Relaxed surfaces of WMoS8 (P1)

Miller indices refer to the conventional cell with roughly a = 5.5 Å, b = 6.3 Å, c = 13.5 Å, alpha = 97.0°, beta = 97.7°, gamma = 90.2°. A slab's termination, or an adsorbate's site, needn't be the most stable one. Unless it was free, the lattice is the bulk crystal's, which may come from another functional.

A (001) slab (2 Mo, 16 S and 2 W atoms), relaxed in r2SCAN+rVV10 with the first 8 atoms held:
20
Lattice="5.4923 0 0 -0.0168 6.3396 0 0 0 25.0456" pbc="T T F"
S 5.445 1.499 10.497
S 2.693 3.086 10.491
S 5.439 4.686 10.489
S 2.686 6.257 10.494
S 4.255 3.433 13.371
S 3.897 1.463 13.882
S 2.031 1.353 14.723
S 0.094 4.229 14.709
S 5.44 1.508 7.372
S 2.698 3.088 7.38
S 5.433 4.674 7.372
S 2.694 6.258 7.375
W 3.622 1.502 8.938
Mo 0.855 3.091 8.935
W 3.613 4.675 8.936
Mo 0.852 6.262 8.927
S 4.544 5.275 16.136
S 2.21 1.411 16.773
S 2.182 3.347 17.464
S 4.116 4.01 17.698

A (001) slab (2 Mo, 16 S and 2 W atoms), relaxed in r2SCAN+rVV10 with the first 8 atoms held:
20
Lattice="5.4923 0 0 -0.0168 6.3396 0 0 0 25.1555" pbc="T T F"
S 4.543 5.304 10.114
S 2.191 1.44 10.776
S 2.157 3.391 11.414
S 4.097 4.046 11.674
S 0.84 1.424 14.662
S 3.577 3.004 14.673
S 0.836 4.597 14.66
S 3.566 6.186 14.658
S 4.288 3.421 7.343
S 3.934 1.464 7.898
S 2.058 1.359 8.722
S 0.096 4.243 8.699
Mo 4.494 1.424 16.227
W 1.753 3.011 16.222
Mo 4.485 4.598 16.219
W 1.747 6.182 16.222
S 0.843 1.426 17.782
S 3.576 3.013 17.783
S 0.831 4.596 17.778
S 3.568 6.178 17.784
